Relaxed surfaces of Ti7C6 (P-1)

Miller indices refer to the conventional cell with roughly a = 5.3 Å, b = 5.3 Å, c = 17.6 Å, alpha = 87.1°, beta = 87.1°, gamma = 120.0°. A slab's termination, or an adsorbate's site, needn't be the most stable one. Unless it was free, the lattice is the bulk crystal's, which may come from another functional.

A (11-4) slab (90 C and 105 Ti atoms), relaxed in r2SCAN:
195
Lattice="9.2022 0 0 -0.0385 21.4522 0 0 0 23.5877" pbc="T T F"
C 3.051 0.008 7.417
C 6.152 0.014 7.407
C 0.001 3.057 7.448
C 3.066 3.072 7.417
C -0.003 6.141 7.416
C 6.098 6.135 7.421
C 3.049 12.258 7.434
C 6.106 12.277 7.409
C 9.174 12.255 7.445
C 3.061 15.336 7.416
C 9.16 15.338 7.416
C -0.024 18.393 7.416
C 6.115 18.377 7.449
Ti 4.593 1.494 7.472
C 6.107 3.048 7.478
Ti 1.42 4.528 7.527
Ti 7.65 7.653 7.464
C 3.044 9.162 7.458
C 6.124 9.172 7.465
C 9.167 9.173 7.467
Ti 4.582 10.742 7.548
Ti 1.509 10.756 7.547
Ti 4.485 13.679 7.533
Ti 7.732 13.669 7.526
Ti 1.502 16.805 7.457
C 3.018 18.371 7.471
Ti 7.538 19.851 7.522
Ti 1.649 1.595 7.555
Ti 7.547 1.612 7.561
Ti 4.67 4.483 7.564
Ti 7.651 4.651 7.568
Ti 1.393 7.749 7.558
Ti 4.699 7.745 7.552
Ti 7.643 10.695 7.585
Ti 1.511 13.789 7.575
Ti 4.453 16.934 7.554
Ti 7.765 16.916 7.554
Ti 1.578 19.804 7.562
Ti 4.562 19.967 7.567
Ti 3.045 9.185 9.532
Ti 6.097 18.36 9.549
C 1.549 1.536 9.609
C 7.647 1.533 9.611
Ti 9.189 3.039 9.557
C 1.513 4.598 9.616
C 4.592 4.584 9.617
C 7.66 4.615 9.633
Ti 0.044 6.046 9.646
Ti 6.054 6.086 9.616
C 1.496 7.669 9.616
C 4.596 7.666 9.611
C 1.513 10.719 9.635
C 4.573 10.717 9.631
C 7.643 10.701 9.636
Ti 6.11 12.297 9.633
C 1.506 13.822 9.618
C 4.575 13.8 9.603
C 7.644 13.797 9.595
Ti 3.109 15.237 9.621
Ti 9.109 15.243 9.622
C 4.556 16.854 9.603
C 7.663 16.856 9.604
C 1.503 19.904 9.612
C 4.572 19.935 9.63
C 7.627 19.917 9.613
Ti 2.968 21.412 9.617
Ti 6.159 21.368 9.645
Ti 0 0.039 9.706
Ti 2.982 3.145 9.654
Ti 6.212 3.121 9.683
Ti 3.046 6.17 9.712
Ti 0.055 9.266 9.673
Ti 6.031 9.274 9.67
Ti 3.038 12.229 9.681
Ti -0.019 12.266 9.659
Ti 6.111 15.334 9.72
Ti 3.121 18.443 9.677
Ti 9.096 18.469 9.65
Ti 4.595 4.57 11.709
Ti 7.64 10.72 11.706
Ti 1.507 19.892 11.705
C 0.001 0.006 11.793
C 3.069 0.002 11.793
Ti 1.607 1.453 11.786
Ti 7.583 1.488 11.776
C 3.053 3.072 11.785
C 6.134 3.066 11.802
Ti 1.605 4.649 11.811
Ti 7.581 4.685 11.802
C 3.049 6.141 11.792
C 6.118 6.135 11.794
C 9.186 6.131 11.795
Ti 1.428 7.614 11.778
Ti 4.659 7.58 11.789
C -0.015 9.198 11.804
C 6.103 9.202 11.795
Ti 1.423 10.808 11.819
Ti 4.661 10.804 11.81
C 3.043 12.235 11.811
C 9.175 12.247 11.812
C 6.107 12.251 11.805
Ti 1.505 13.825 11.778
Ti 4.574 13.795 11.794
Ti 7.644 13.764 11.81
C -0.026 15.343 11.775
C 3.042 15.338 11.783
C 6.106 15.354 11.776
Ti 4.488 16.785 11.778
Ti 7.726 16.781 11.769
C 3.046 18.388 11.793
C 9.164 18.392 11.784
Ti 4.49 20.009 11.798
Ti 7.721 19.976 11.81
C 6.1 21.448 11.796
Ti 4.592 1.567 11.878
Ti 7.642 7.697 11.883
Ti 1.508 16.87 11.881
Ti 9.143 0.091 13.942
Ti 2.975 3.017 13.905
Ti 6.206 2.992 13.934
Ti 9.188 6.099 13.881
Ti 2.99 6.222 13.943
Ti 0.053 9.12 13.938
Ti 6.028 9.146 13.911
Ti 3.037 12.255 13.868
Ti 9.168 15.324 13.929
Ti 6.111 15.36 13.906
Ti 3.118 18.315 13.918
Ti 9.094 18.323 13.914
Ti 6.103 21.42 13.876
Ti 3.133 0.051 13.972
C 1.528 1.522 13.955
C 7.674 1.539 13.972
C 4.595 1.553 13.971
Ti -0.001 3.098 14.03
C 1.54 4.604 13.977
C 7.639 4.601 13.979
Ti 6.181 6.178 13.971
C 1.522 7.673 13.975
C 4.577 7.655 13.958
C 7.646 7.685 13.975
Ti 3.051 9.229 14.038
C 1.486 10.734 13.984
C 4.593 10.736 13.985
Ti 0.04 12.346 13.966
Ti 6.04 12.353 13.966
C 1.505 13.792 13.993
C 4.574 13.789 13.985
C 7.643 13.767 13.97
Ti 3.039 15.293 13.955
C 1.506 16.889 13.951
C 4.576 16.873 13.956
C 7.636 16.87 13.953
C 4.553 19.924 13.976
C 7.653 19.921 13.972
Ti 6.104 18.405 14.056
Ti 1.536 1.487 16.019
Ti 4.518 1.655 16.024
Ti 1.64 4.525 16.027
Ti 7.538 4.543 16.033
Ti 4.587 7.622 16.021
Ti 7.571 7.786 16.026
Ti 1.384 10.673 16.034
Ti 4.696 10.656 16.034
Ti 7.638 13.801 16.013
Ti 4.567 16.848 16.04
Ti 7.64 16.833 16.041
Ti 1.506 16.895 16.002
Ti 4.45 19.844 16.036
Ti 7.756 19.84 16.03
Ti 7.767 1.61 16.061
C 3.08 3.089 16.11
C 9.186 3.081 16.14
Ti 4.594 4.644 16.115
Ti 1.611 7.739 16.066
C 3.034 9.212 16.139
C 6.131 9.219 16.116
Ti 7.647 10.785 16.131
Ti 1.417 13.92 16.062
Ti 4.664 13.91 16.055
C -0.026 15.334 16.143
C -0.018 18.417 16.12
C 3.025 18.418 16.122
C 6.105 18.428 16.13
Ti 1.499 19.937 16.124
C 3.09 0.002 16.167
C 6.121 3.066 16.171
C 3.036 6.123 16.181
C 6.137 6.13 16.171
C 9.173 9.197 16.172
C -0.012 12.252 16.172
C 6.088 12.253 16.172
C 3.043 15.313 16.179
C 6.1 15.331 16.154
C 9.152 21.448 16.172
